Relaxed structures: amorphous SiO2/HfO2 with an oxide layer of 75% Sr and 25% Na

Each slab has the added oxide between SiO2 below and HfO2 above. Learned potentials melted, quenched and relaxed it. DFT then relaxed only its middle, for up to 12 steps.

A slab (Hf24Na2O103Si24Sr6), relaxed in r2SCAN:
159
Lattice="10.5 0 0 0 10.5 0 0 0 29" pbc="T T F"
O 7.592 0.254 5.347
O 5.003 0.852 5.338
O 8.409 8.034 5.353
O 2.281 0.068 5.624
O 10.147 10.115 5.573
O 7.334 5.437 5.725
O 4.732 4.597 5.787
O 6.743 2.852 5.893
Si 8.635 9.6 5.875
Si 6.46 1.243 6.008
Si 3.574 0.929 6.136
O 3.147 2.494 6.091
O 2.041 4.934 6.061
O 9.927 5.965 6.158
Si 8.407 6.592 6.183
Si 6.264 4.363 6.343
Si 3.355 4.049 6.476
Si 0.918 10.482 6.522
Si 0.693 5.272 6.929
O 0.814 1.424 7.244
O 8.428 9.501 7.484
O 3.861 0.274 7.612
O 6.341 0.931 7.6
O 0.218 3.897 7.593
O 7.872 6.981 7.675
O 0.94 9.397 7.726
O 5.873 8.886 7.791
O 6.105 4.55 7.974
O 3.555 4.084 8.101
O 1.153 6.205 8.156
Si 7.405 8.448 8.18
Si 0.314 2.493 8.335
Si 5.293 10.36 8.252
O 9.287 2.164 8.728
Si 4.897 4.13 9.015
Si 0.474 9.494 9.3
O 9.522 10.167 9.462
O 1.265 2.6 9.611
O 5.35 2.707 9.594
Si 1.046 6.521 9.711
O 0.458 8.003 9.844
O 7.57 8.357 9.788
O 5.101 10.268 9.845
Si 8.958 1.097 9.919
O 7.397 1.196 10.153
O 4.702 5.159 10.239
O 2.503 6.521 10.388
O 1.282 10.324 10.461
O 3.355 1.451 10.637
O 0.061 5.598 10.608
Si 6.383 2.283 10.748
Si 2.215 2.522 10.914
Si 4.419 0.373 11.196
Si 3.417 5.45 11.22
O 7.119 3.572 11.332
O 2.67 3.998 11.32
Si 7.671 7.827 11.313
O 9.646 1.273 11.389
O 6.981 6.315 11.394
Si 0.56 0.491 11.817
O 5.562 1.436 11.873
O 9.202 7.483 11.861
Si 10.029 6.085 12.093
O 1.383 1.883 12.157
Si 7.307 4.926 12.202
O 4.061 9.849 12.339
Na 2.191 8.459 12.359
O 7.038 8.819 12.382
O 8.932 4.913 12.51
O 3.697 6.087 12.635
O 0.459 9.999 13.011
O 0.615 6.105 13.238
O 6.526 4.915 13.569
Sr 5.572 7.219 13.566
Na 9.075 9.02 13.636
Sr 10.388 3.226 13.789
Sr 5.831 0.211 14.001
O 1.998 3.23 14.56
Sr 2.546 5.671 14.827
O 7.994 10.323 15.247
O 7.319 7.697 15.379
O 4.205 7.416 15.509
O 4.45 1.072 15.721
Sr 7.416 4.783 15.768
Hf 2.962 2.467 16.044
O 9.439 3.405 16.111
Si 7.51 9.086 16.145
O 3.988 4.191 16.169
O 6.062 9.437 16.934
Sr 10.091 0.768 17.156
O 2.418 0.643 17.349
O 1.295 2.917 17.305
Hf 4.91 7.558 17.28
O 6.563 3.069 17.41
O 0.631 9.152 17.448
O 0.848 5.935 17.456
O 6.124 5.851 17.451
O 8.497 9.005 17.481
Hf 4.489 0.391 17.667
O 8.819 5.941 17.651
Hf 10.171 4.248 17.761
O 4.003 2.409 18.017
Hf 4.825 4.282 18.031
Hf 10.166 7.578 18.08
O 3.693 6.19 18.174
O 3.75 8.992 18.177
O 6.094 0.638 18.999
Hf 1.946 9.679 18.982
Hf 2.173 2.285 19.119
Hf 7.358 6.009 19.116
Hf 7.227 2.486 19.163
Hf 2.053 5.743 19.198
O 6.285 7.765 19.152
Hf 7.346 9.548 19.164
O 8.786 3.887 19.3
O 8.576 0.734 19.422
O 0.825 0.798 19.375
O 0.917 4.114 19.439
O 1.221 7.646 19.433
O 3.45 4.177 19.631
O 6.221 4.305 19.624
O 8.858 7.673 19.647
O 3.458 0.615 19.659
O 2.399 2.429 21.237
O 7.648 2.432 21.248
O 2.397 5.933 21.241
O 2.395 9.424 21.237
O 7.643 9.428 21.25
O 7.644 5.935 21.254
O 4.928 2.428 21.438
O 10.175 2.43 21.442
O 4.927 5.928 21.435
O 10.173 5.93 21.442
O 4.924 9.426 21.443
O 10.171 9.425 21.446
Hf 3.815 0.677 21.72
Hf 9.063 0.678 21.732
Hf 3.813 4.178 21.72
Hf 9.061 4.179 21.734
Hf 3.81 7.676 21.722
Hf 9.057 7.678 21.736
Hf 1.153 2.426 22.825
Hf 6.398 2.427 22.831
Hf 1.148 5.927 22.828
Hf 6.392 5.927 22.835
Hf 1.151 9.424 22.827
Hf 6.396 9.426 22.835
O 2.446 0.674 23.191
O 7.693 0.679 23.203
O 2.446 4.173 23.194
O 7.692 4.175 23.209
O 2.446 7.68 23.201
O 7.693 7.682 23.214
O 0.006 0.678 23.254
O 5.251 0.679 23.254
O 0.005 4.18 23.256
O 5.249 4.18 23.251
O 0.004 7.675 23.258
O 5.249 7.674 23.254

A slab (Hf24Na2O103Si24Sr6), relaxed in r2SCAN:
159
Lattice="10.5 0 0 0 10.5 0 0 0 29" pbc="T T F"
O 1.678 7.81 5.314
O 2.26 10.498 5.547
O 1.025 2.388 5.757
O 1.518 5.007 5.812
O 9.948 6.637 5.779
O 4.038 8.484 5.966
O 7.526 5.428 6.085
Si 1.042 6.544 6.096
Si 2.509 8.99 6.072
Si 2.102 1.363 6.422
O 3.497 2.172 6.412
O 5.216 6.1 6.447
O 5.747 3.474 6.487
Si 0.705 3.779 6.532
O 9.637 4.157 6.505
O 5.687 0.768 6.572
Si 9.001 5.64 6.634
Si 6.244 4.941 6.933
Si 4.978 2.168 7.026
Si 4.938 7.596 6.975
O 6.199 8.6 7.247
O 2.074 9.091 7.625
O 1.365 6.654 7.695
Si 6.011 10.142 7.713
O 1.629 1.094 7.971
O 0.963 3.523 8.134
O 8.922 6.267 8.126
O 4.189 7.248 8.343
O 7.383 0.137 8.381
O 9.574 1.588 8.43
O 6.573 4.87 8.54
Si 1.471 7.997 8.62
O 4.911 2.234 8.669
O 4.709 10.22 8.739
Si 0.591 2.062 8.774
O 10.448 8.305 9.047
Si 8.236 1.189 9.249
O 7.436 2.571 9.387
Si 9.521 6.956 9.496
Si 4.62 1.019 9.737
Si 6.692 3.916 9.806
Si 3.929 7.377 9.936
O 2.367 7.878 9.967
O 10.156 5.584 10.264
O 0.876 2.089 10.357
O 3.23 1.137 10.534
O 3.982 5.939 10.626
O 8.733 0.746 10.715
O 5.377 3.732 10.686
O 8.6 7.563 10.706
O 4.982 8.344 10.691
O 7.676 4.73 10.776
O 5.756 1.003 10.877
Si 2.244 2.22 11.224
O 2.838 3.706 11.203
Si 9.193 4.772 11.308
Si 4.204 4.576 11.447
O 9.446 3.234 11.813
Si 8.961 1.661 12.03
Si 8.29 7.253 12.316
Si 5.481 8.342 12.262
O 6.652 7.182 12.416
Si 6.044 0.852 12.479
O 8.944 5.727 12.598
O 6.278 9.745 12.631
O 7.487 1.689 12.761
O 1.935 1.918 12.785
O 10.001 0.912 12.97
O 4.623 4.701 12.961
O 4.241 8.136 13.213
O 8.915 8.092 13.502
O 5.059 1.439 13.57
Sr 6.946 4.228 13.615
Na 1.888 7.943 13.572
Si 0.906 1.086 13.778
O 1.564 10.213 14.209
Na 3.86 10.101 14.336
Sr 3.435 3.395 14.663
O 2.682 5.779 14.772
O 0.598 2.007 15.08
Sr 4.896 6.795 15.197
O 7.354 6.089 15.255
O 10.108 5.086 15.547
Hf 8.928 7.403 15.518
O 5.508 4.013 15.617
O 0.475 7.68 15.641
O 8.16 3.183 15.733
Sr 7.306 0.826 15.868
Hf 1.346 5.921 16.091
O 4.598 9.017 16.127
O 8.613 9.225 16.242
Hf 10.059 3.269 16.387
Sr 0.59 9.996 16.452
Hf 6.879 4.61 16.796
O 1.615 3.941 16.943
O 9.566 1.438 17.517
O 8.779 6.683 17.471
O 5.612 6.01 17.557
O 2.576 0.058 17.724
O 5.712 0.82 17.674
O 2.231 6.267 17.871
Hf 4.562 9.635 17.919
O 9.396 4.012 18.313
O 6.627 3.393 18.407
O 6.239 8.59 18.626
Sr 8.554 9.217 18.77
Hf 2.346 4.291 18.865
O 3.679 2.769 18.962
Hf 9.375 5.939 19.11
O 3.767 8.136 19.122
O 0.134 7.793 19.155
Hf 2.318 1.171 19.302
Hf 5.751 1.939 19.287
O 1.028 2.79 19.306
Hf 5.553 6.857 19.265
Hf 9.537 2.095 19.362
Hf 2.014 7.3 19.567
O 0.375 0.444 19.774
O 4.143 0.402 19.842
O 7.656 1.039 19.76
O 0.81 5.449 19.844
O 3.792 5.62 19.83
O 7.483 6.014 19.819
O 2.263 4.019 21.427
O 5.765 4.019 21.429
O 9.266 4.021 21.431
O 2.265 9.269 21.416
O 5.762 9.271 21.417
O 9.265 9.274 21.415
O 2.264 1.295 21.611
O 5.764 1.296 21.614
O 9.264 1.3 21.612
O 2.265 6.543 21.622
O 5.766 6.544 21.62
O 9.265 6.546 21.611
Hf 0.514 0.181 21.898
Hf 4.013 0.179 21.897
Hf 7.514 0.182 21.897
Hf 0.514 5.429 21.911
Hf 4.015 5.429 21.912
Hf 7.515 5.428 21.913
Hf 2.265 2.761 23.007
Hf 5.764 2.761 23.009
Hf 9.265 2.762 23.01
Hf 2.265 8.018 23.003
Hf 5.766 8.018 23.003
Hf 9.265 8.016 22.998
O 0.514 1.612 23.429
O 4.013 1.613 23.427
O 7.514 1.612 23.431
O 0.516 4.055 23.383
O 4.013 4.054 23.382
O 7.513 4.054 23.385
O 0.51 6.867 23.433
O 4.015 6.868 23.436
O 7.518 6.869 23.433
O 0.513 9.307 23.369
O 4.013 9.308 23.37
O 7.511 9.307 23.366

A slab (Hf24Na2O103Si24Sr6), relaxed in r2SCAN:
159
Lattice="10.5 0 0 0 10.5 0 0 0 29" pbc="T T F"
O 0.426 2.668 5.208
O 3.056 2.138 5.33
O 5.72 2.302 5.273
O 8.345 2.953 5.361
O 6.562 4.777 5.839
Si 6.883 3.196 5.968
Si 4.426 1.811 6.121
Si 9.728 3.36 6.069
Si 1.737 2.535 6.164
O 10.031 4.957 6.194
O 4.343 6.039 6.163
O 3.531 8.483 6.242
O 1.696 6.511 6.342
O 4.562 0.267 6.498
Si 3.181 6.99 6.743
O 1.871 3.975 6.933
Si 5.746 5.693 6.888
Si 0.891 5.282 7.034
O 1.403 1.349 7.24
O 6.633 6.939 7.376
Si 4.098 9.515 7.364
O 4.299 2.592 7.545
O 6.863 2.815 7.563
O 9.836 2.84 7.623
O 9.449 0.381 8.098
Si 0.095 1.511 8.196
O 5.412 4.876 8.249
O 5.341 8.984 8.254
Si 5.512 3.273 8.363
O 3.284 7.019 8.378
O 7.892 8.933 8.425
O 2.936 9.624 8.516
O 0.522 5.616 8.572
Si 6.588 8.017 8.58
Si 8.505 10.178 9.233
Si 2.667 8.251 9.324
O 1.084 7.953 9.51
O 7.429 0.789 9.674
O 0.645 1.613 9.693
Si 0.257 6.581 9.842
O 5.672 2.755 9.876
O 6.543 7.227 9.977
O 9.146 6.757 10.06
O 4.974 0.323 10.42
Si 6.214 1.378 10.608
O 9.157 9.507 10.574
O 3.397 8.627 10.745
Si 7.755 6.609 10.858
Si 1.103 1.398 11.214
O 0.797 6.072 11.289
Si 3.847 10.138 11.346
O 2.547 0.671 11.411
O 7.536 5.061 11.425
O 0.937 2.856 11.875
Na 8.636 2.989 11.854
O 0.013 0.55 12.022
O 6.758 1.599 12.084
Si 9.824 9.588 12.075
O 0.586 8.531 12.256
O 7.395 7.227 12.352
Na 4.581 7.63 12.52
Si 1.01 6.994 12.641
O 4.428 9.895 12.81
Si 6.933 5.699 12.889
O 5.381 5.533 13.082
O 2.48 6.813 13.22
O 8.89 9.502 13.347
Si 1.064 3.192 13.485
O 2.458 3.941 13.594
O 10.164 4.052 13.815
O 10.331 6.659 13.768
Sr 6.836 0.057 14.034
O 7.94 5.3 14.095
Sr 3.024 0.717 14.358
O 0.912 1.913 14.424
Hf 3.626 5.391 14.394
Si 9.545 5.419 14.48
O 4.699 6.94 15.298
O 4.703 3.982 15.375
Sr 10.318 8.916 15.403
O 2.28 9.303 15.673
O 5.251 9.922 15.83
O 2.339 5.522 15.92
O 9.653 5.46 16.053
O 8.943 0.405 16.185
Sr 9.859 2.704 16.211
Hf 3.928 8.465 16.274
O 3.16 1.873 16.409
Si 4.394 2.881 16.52
O 5.786 2.051 16.682
Sr 5.939 5.635 17.224
O 7.92 6.883 17.739
Hf 5.809 0.298 17.772
O 3.973 3.922 17.815
Hf 2.258 5.405 17.825
O 0.584 4.113 17.899
O 7.904 4.128 17.883
O 0.111 9.284 17.873
Sr 2.124 0.281 18.024
O 3.543 7.01 17.969
O 7.313 9.39 17.976
Hf 9.014 0.063 18.125
O 4.21 9.464 18.055
Hf 9.345 5.608 18.202
O 0.749 6.655 18.334
O 10.269 1.621 18.497
O 7.472 1.327 18.798
O 4.726 1.36 19.046
O 5.773 6.892 19.444
Hf 7.493 3.128 19.534
Hf 7.446 7.988 19.491
Hf 0.635 3.035 19.607
Hf 0.322 8.194 19.578
Hf 4.22 8.178 19.618
Hf 3.91 2.956 19.676
O 2.206 1.86 19.759
O 9.218 6.869 19.865
O 5.758 3.96 20.046
O 2.291 4.437 19.967
O 2.215 9.001 19.98
O 9.198 9.478 20.037
O 9.292 4.072 20.051
O 5.79 9.384 20.112
O 0.502 2.987 21.729
O 4.004 2.987 21.726
O 7.512 2.985 21.729
O 0.501 8.238 21.718
O 4.003 8.239 21.719
O 7.507 8.234 21.721
O 0.501 0.265 21.913
O 4.006 0.265 21.915
O 7.505 0.262 21.91
O 0.5 5.512 21.921
O 4.001 5.511 21.922
O 7.504 5.511 21.922
Hf 2.249 4.397 22.212
Hf 5.752 4.399 22.213
Hf 9.252 4.394 22.216
Hf 5.754 9.648 22.203
Hf 9.253 9.644 22.199
Hf 2.251 9.65 22.199
Hf 0.501 1.73 23.308
Hf 4.005 1.734 23.308
Hf 7.505 1.727 23.308
Hf 0.5 6.986 23.305
Hf 4 6.987 23.305
Hf 7.503 6.984 23.308
O 2.252 0.583 23.728
O 5.757 0.583 23.731
O 9.251 0.578 23.729
O 2.254 3.024 23.683
O 5.752 3.025 23.683
O 9.253 3.022 23.691
O 2.249 5.837 23.736
O 5.752 5.839 23.735
O 9.25 5.835 23.738
O 2.249 8.278 23.671
O 5.748 8.279 23.677
O 9.252 8.276 23.677

A slab (Hf24Na2O103Si24Sr6), relaxed in r2SCAN:
159
Lattice="10.5 0 0 0 10.5 0 0 0 29" pbc="T T F"
O 8.34 2.939 5.193
O 9.342 5.638 5.432
O 2.795 9.296 5.623
O 4.373 0.968 5.781
O 0.444 3.66 5.791
O 0.24 7.899 5.757
Si 9.357 4.074 5.879
O 2.63 5.498 5.898
O 7.881 7.636 6.154
O 5.598 9.187 6.203
O 5.832 3.13 6.322
Si 9.432 7.019 6.3
Si 4.148 9.952 6.329
O 2.979 3.093 6.398
Si 1.805 4.212 6.523
O 5.072 6.774 6.491
Si 1.552 8.604 6.496
Si 4.413 2.364 6.63
Si 7.42 2.819 6.601
Si 6.339 7.835 6.768
Si 3.541 6.37 6.946
O 8.438 3.956 7.277
O 2.469 7.542 7.361
O 0.802 9.751 7.36
O 7.462 1.465 7.535
O 9.897 6.681 7.84
O 3.784 10.035 7.921
O 1.189 4.68 7.98
O 4.423 2.023 8.218
O 3.766 5.393 8.221
O 6.7 7.83 8.345
Si 0.62 0.262 8.599
O 9.77 1.144 8.585
O 1.883 1.278 8.599
Si 3.447 0.871 8.783
Si 0.252 5.694 8.841
Si 8.202 1.289 8.989
Si 4.457 5.119 9.629
O 9.838 4.712 9.707
O 1.265 6.494 9.838
O 7.889 0.01 9.948
O 7.707 2.557 9.917
O 5.794 5.885 9.884
Si 6.605 7.379 9.92
O 0.622 9.802 9.882
Na 1.777 3.224 9.999
O 3.696 0.529 10.331
O 3.809 3.951 10.356
O 5.448 8.339 10.585
Na 4.997 2.275 10.835
O 7.912 7.351 10.766
Si 9.981 4.432 11.325
Si 1.251 6.587 11.486
Si 0.57 9.587 11.476
Si 8.121 0.01 11.584
Si 7.6 2.902 11.595
O 0.459 3.262 11.667
Si 3.292 0.22 11.913
O 10.341 5.92 11.924
O 1.056 8.131 11.921
O 8.528 4.177 11.96
O 9.536 9.767 11.983
O 1.7 0.07 12.072
O 2.551 5.926 12.126
O 8.293 1.509 12.161
O 6.2 3.259 12.163
Si 5.616 8.714 12.163
O 6.854 9.819 12.282
O 4.157 9.48 12.49
O 3.76 1.558 12.625
Sr 8.661 7.42 13.191
O 5.889 7.578 13.207
O 3.495 3.863 13.641
Si 2.576 5.275 13.742
Si 3.273 2.31 14.007
Sr 5.831 5.064 14.048
O 1.098 5.03 14.166
Sr 10.2 3.099 14.308
O 1.792 1.878 14.432
O 3.592 6.203 14.533
O 7.763 3.56 14.958
Sr 3.76 8.398 15.059
O 7.689 6.469 15.166
O 4.093 1.67 15.264
O 9.205 8.752 15.355
O 1.666 9.708 15.713
Hf 2.29 1.085 16.341
Hf 8.118 4.789 16.41
Hf 7.63 8.113 16.439
O 10.061 4.235 16.501
O 5.744 8.829 16.466
O 0.103 1.164 16.653
Sr 6.019 2.124 16.683
O 6.017 4.707 16.684
Hf 10.42 9.689 16.769
O 2.01 2.773 17.322
O 8.178 6.66 17.692
O 8.46 9.701 17.66
O 3.995 6.947 17.802
O 3.396 10.391 17.769
O 8.229 3.219 17.938
Hf 10.49 2.969 17.993
O 4.396 3.198 18.229
Hf 4.841 5.101 18.288
Hf 4.62 8.743 18.323
O 0.869 9.163 18.454
O 6.471 1.204 19.01
O 0.947 4.227 19.143
O 6.357 8.56 19.245
O 1.079 1.507 19.281
Hf 2.673 3.068 19.41
Sr 1.618 6.604 19.431
O 6.387 5.011 19.492
Hf 7.76 10.132 19.521
Hf 2.163 10.37 19.595
Hf 7.327 2.91 19.656
Hf 7.802 6.581 19.673
O 3.509 4.926 19.952
O 3.439 8.662 19.963
O 3.528 1.353 20.13
O 8.761 1.467 20.051
O 8.889 5.029 20.092
O 8.815 8.373 20.096
O 2.343 3.191 21.711
O 7.594 3.191 21.701
O 2.344 6.69 21.712
O 7.595 6.691 21.701
O 2.343 10.193 21.712
O 7.594 10.192 21.702
O 4.869 3.187 21.907
O 10.121 3.188 21.902
O 4.869 6.686 21.905
O 10.122 6.688 21.9
O 4.869 10.187 21.907
O 10.12 10.187 21.903
Hf 3.755 1.437 22.198
Hf 9.008 1.437 22.186
Hf 3.755 4.936 22.198
Hf 9.008 4.938 22.186
Hf 3.757 8.437 22.197
Hf 9.008 8.437 22.186
Hf 1.091 3.186 23.294
Hf 6.345 3.186 23.288
Hf 1.09 6.686 23.294
Hf 6.344 6.686 23.287
Hf 1.091 10.186 23.294
Hf 6.345 10.186 23.288
O 2.385 1.44 23.671
O 5.198 1.436 23.719
O 7.638 1.439 23.659
O 10.444 1.437 23.714
O 2.385 4.937 23.67
O 5.197 4.937 23.719
O 7.637 4.939 23.657
O 10.444 4.938 23.716
O 2.385 8.439 23.668
O 5.197 8.436 23.719
O 7.637 8.438 23.656
O 10.443 8.436 23.716

A slab (Hf24Na2O103Si24Sr6), relaxed in r2SCAN:
159
Lattice="10.5 0 0 0 10.5 0 0 0 29" pbc="T T F"
O 6.88 1.986 5.341
O 9.453 3.037 5.331
O 0.9 5.006 5.435
O 8.8 5.603 5.556
O 7.811 8.13 5.576
O 8.746 0.333 5.714
O 3.539 5.602 5.732
O 6.226 5.941 5.835
Si 8.409 1.913 5.917
O 1.839 7.519 5.945
O 4.389 0.881 5.994
O 4.967 3.49 6.04
Si 9.922 4.499 5.951
Si 2.026 5.938 6.198
Si 7.684 6.596 6.178
O 2.057 10.131 6.246
Si 5.539 1.998 6.264
O 10.185 8.838 6.264
Si 8.664 9.329 6.324
Si 4.941 5.082 6.351
Si 1.22 8.806 6.688
Si 3.386 0.126 7.035
O 8.416 2.32 7.488
O 10.035 4.465 7.58
O 3.985 9.291 7.721
O 5.978 1.661 7.81
O 1.813 5.718 7.799
O 7.998 6.759 7.792
O 8.048 9.364 7.845
O 4.933 5.23 7.954
O 3.024 1.074 8.278
O 1.264 8.725 8.309
O 1.68 3.224 8.377
Si 0.859 4.606 8.494
O 5.887 7.891 8.503
Si 7.259 2.281 8.604
Si 7.469 8.053 8.644
O 6.778 3.781 8.956
Si 4.512 8.521 9.022
Si 1.949 1.839 9.184
O 0.774 0.692 9.388
Si 5.507 4.756 9.396
Na 8.412 5.207 9.559
Si 0.889 9.586 9.653
O 3.579 7.479 9.808
O 7.908 1.701 9.945
O 0.412 4.811 10.003
O 4.226 4.05 10.115
O 5.039 9.639 10.094
O 7.816 8.056 10.179
O 6.21 5.802 10.332
O 10.098 9.087 10.466
O 4.982 1.723 10.711
O 2.437 2.188 10.695
O 2.06 9.319 10.783
O 9.558 6.519 11.146
Si 2.726 7.85 11.144
Si 5.325 0.244 11.227
Si 3.903 2.861 11.165
Si 9.062 8.082 11.221
O 1.632 6.716 11.342
Si 0.42 5.654 11.417
Si 7.865 1.641 11.603
O 6.861 0.292 11.756
O 9.287 1.294 12.272
O 7.274 2.91 12.414
O 4.323 10.398 12.432
Sr 6.521 6.648 12.459
O 3.556 7.96 12.514
O 8.485 8.299 12.65
O 3.846 3.235 12.7
O 0.402 4.739 12.685
Sr 1.167 0.556 12.855
Si 4.244 9.145 13.479
Sr 9.296 3.349 13.844
O 5.648 8.449 13.895
Na 2.092 3.873 13.968
Sr 7.928 10.147 14.065
Sr 5.59 3.07 14.425
O 0.791 2.168 14.647
O 10.392 10.049 14.586
O 6.368 5.693 14.685
O 3.352 9.738 14.661
O 5.867 0.732 14.761
Hf 6.254 7.4 15.738
O 8.666 1.852 15.769
Hf 10.474 0.879 15.885
O 7.74 8.67 15.952
Hf 4.696 0.039 16.087
O 3.762 1.872 16.281
O 4.865 8.498 16.602
O 1.232 0.563 17.506
O 6.456 0.672 17.46
O 9.169 0.044 17.625
O 6.792 3.728 17.604
O 9.368 3.783 17.638
O 6.827 6.89 17.632
Hf 8.092 2.008 17.733
O 9.389 7.096 17.73
O 1.879 3.781 17.841
O 1.963 6.633 17.806
Hf 2.841 1.731 18.022
Hf 8.107 8.74 17.952
Hf 8.208 5.414 18.19
O 3.928 10.446 18.255
Si 2.501 5.217 18.367
O 4.11 5.139 18.567
Sr 4.449 7.73 18.869
Hf 0.156 0.089 19.232
Hf 5.592 0.481 19.25
Hf 5.608 3.828 19.23
Hf 0.366 7.225 19.202
O 9.534 1.89 19.28
O 4.339 2.261 19.262
Hf 0.176 3.587 19.252
O 6.661 9.186 19.432
O 9.553 8.859 19.46
O 9.703 5.414 19.566
O 1.537 1.907 19.72
O 6.879 2.058 19.678
O 1.563 8.919 19.674
O 1.685 5.317 19.791
O 6.943 5.28 19.751
O 0.395 0.204 21.364
O 5.645 0.206 21.367
O 0.393 3.699 21.359
O 5.644 3.704 21.368
O 0.392 7.202 21.36
O 5.644 7.204 21.367
O 2.925 0.203 21.558
O 8.175 0.208 21.562
O 2.924 3.705 21.555
O 8.173 3.706 21.561
O 2.924 7.203 21.559
O 8.174 7.207 21.567
Hf 1.81 1.953 21.84
Hf 1.811 5.452 21.841
Hf 1.812 8.953 21.843
Hf 7.062 8.958 21.85
Hf 7.059 1.957 21.851
Hf 7.061 5.456 21.852
Hf 9.649 3.704 22.948
Hf 4.397 0.203 22.95
Hf 9.649 0.206 22.95
Hf 4.395 3.703 22.95
Hf 4.398 7.203 22.951
Hf 9.651 7.204 22.951
O 0.447 1.954 23.32
O 5.695 1.954 23.327
O 0.447 5.452 23.316
O 5.696 5.455 23.326
O 0.447 8.949 23.319
O 5.695 8.953 23.323
O 3.252 1.956 23.366
O 8.504 1.957 23.375
O 3.252 5.453 23.372
O 8.506 5.455 23.377
O 3.253 8.954 23.373
O 8.505 8.96 23.377

A slab (Hf24Na2O103Si24Sr6), relaxed in r2SCAN:
159
Lattice="10.5 0 0 0 10.5 0 0 0 29" pbc="T T F"
O 8.882 0.385 5.046
O 0.942 1.291 5.139
O 3.593 0.827 5.273
O 0.524 9.231 5.268
O 6.196 0.616 5.358
O 0.556 6.672 5.5
Si 10.387 0.167 5.626
O 7.774 2.646 5.839
O 2.601 3.229 5.781
Si 7.65 1.052 5.892
Si 2.325 1.642 5.882
O 9.667 4.363 5.997
O 2.803 8.039 6.005
Si 1.197 8.036 6.121
O 5.389 7.23 6.188
Si 4.857 0.524 6.256
O 7.023 5.058 6.262
Si 8.195 3.984 6.618
O 4.294 5.002 6.593
Si 0.125 5.529 6.567
Si 5.708 5.776 6.849
Si 4.173 8.086 6.865
Si 2.924 4.26 6.996
O 4.696 9.592 6.958
O 10.269 0.291 7.236
O 1.544 5.079 7.227
O 7.701 0.554 7.444
O 2.305 1.253 7.485
O 4.858 1.587 7.514
O 9.619 6.216 7.66
O 0.794 8.129 7.718
O 8.791 8.791 8.14
Si 8.999 10.402 8.146
O 8.339 3.732 8.215
Si 3.509 1.893 8.392
O 3.242 3.494 8.401
O 5.988 5.991 8.437
O 3.883 7.493 8.359
Si 9.894 7.629 8.397
Si 5.056 6.942 9.425
O 9.056 0.34 9.705
Na 1.227 3.427 9.653
Si 8.406 3.794 9.821
O 3.213 1.461 9.915
O 10.32 7.343 9.918
O 7.086 2.936 10.203
O 5.961 8.029 10.231
O 8.124 5.334 10.303
O 9.746 3.251 10.481
O 3.813 3.734 10.653
O 4.273 6.235 10.659
O 5.367 1.107 10.843
O 1.738 5.495 10.805
Si 4.147 2.211 11.194
Si 0.648 6.729 11.184
Si 8.812 0.083 11.312
Si 3.284 5.12 11.252
Si 6.563 2.061 11.425
O 7.899 9.255 11.52
Si 6.636 8.246 11.724
Si 8.35 5.642 11.883
O 7.837 1.257 12.037
O 1.359 7.844 12.04
O 10.166 0.216 12.13
O 9.942 6.043 12.074
O 7.336 6.871 12.262
O 3.051 2.049 12.417
O 5.515 2.878 12.357
Sr 2.049 10.099 12.363
O 8.038 4.41 12.84
O 5.562 8.742 12.839
Sr 9.812 2.747 12.876
O 3.362 4.785 12.862
Si 2.913 3.318 13.513
Na 10.334 7.468 13.736
O 1.369 3.324 13.931
Sr 5.924 4.616 14.112
Si 5.088 8.439 14.462
O 1.657 0.494 14.636
O 3.458 8.837 14.592
O 5.371 6.877 14.746
O 3.636 2.972 14.896
O 9.891 6.019 15.316
O 10.469 8.852 15.468
O 5.955 9.366 15.482
Sr 8.219 10.328 15.674
Hf 1.765 2.177 15.75
O 10.35 2.599 15.848
O 7.607 3.77 15.814
Hf 1.885 9.371 15.792
Hf 9.496 4.374 16.353
Hf 10.025 7.291 16.885
Sr 6.244 6.897 17.038
O 2 0.298 17.243
O 1.53 7.823 17.177
O 8.322 8.555 17.226
O 2.26 3.247 17.435
O 8.387 5.837 17.426
O 7.979 1.41 17.505
O 5.156 2.034 17.525
Hf 6.807 3.128 17.539
O 0.44 5.358 17.645
O 5.388 4.608 17.688
O 4.213 7.808 17.789
Sr 4.867 10.248 18.166
Hf 3.981 3.397 18.44
O 9.286 3.635 18.419
Hf 2.684 7.208 18.671
O 9.896 7.435 19.035
Hf 0.966 4.01 19.116
O 9.924 10.314 19.144
Hf 8.445 8.875 19.217
Hf 1.47 0.323 19.285
Hf 8.852 1.704 19.272
O 2.863 5.147 19.268
O 3.106 1.635 19.371
Hf 8.905 5.668 19.385
O 0.401 2.058 19.536
O 2.609 9.023 19.52
O 7.105 3.155 19.573
O 7.264 7.088 19.612
O 7.044 10.377 19.559
O 0.062 5.144 20.343
O 4.643 3.515 20.538
O 4.615 7.021 20.637
O 4.622 10.467 20.773
O 8.142 1.637 21.212
O 7.98 5.195 21.212
O 2.107 0.145 21.307
O 2.241 3.507 21.309
Hf 3.61 5.274 21.337
O 2.275 6.987 21.319
O 8.076 8.777 21.267
Hf 3.669 1.755 21.358
Hf 3.661 8.725 21.379
Hf 6.559 3.491 21.586
Hf 6.558 6.994 21.585
Hf 6.559 10.492 21.589
O 5.669 1.741 22.211
O 10.144 3.482 22.242
O 5.67 5.242 22.204
O 10.143 6.987 22.245
O 5.668 8.742 22.212
O 10.143 10.486 22.254
Hf 9.082 5.24 22.945
Hf 9.081 1.74 22.958
Hf 9.081 8.74 22.954
O 2.721 1.738 23.131
O 2.723 5.242 23.13
O 2.725 8.74 23.142
Hf 1.395 3.487 23.178
Hf 1.396 6.988 23.18
Hf 1.396 10.485 23.184
O 7.867 3.489 23.305
O 7.865 6.984 23.301
O 7.864 10.486 23.311
O 0.355 1.74 24.027
O 0.356 5.235 24.018
O 0.354 8.734 24.026
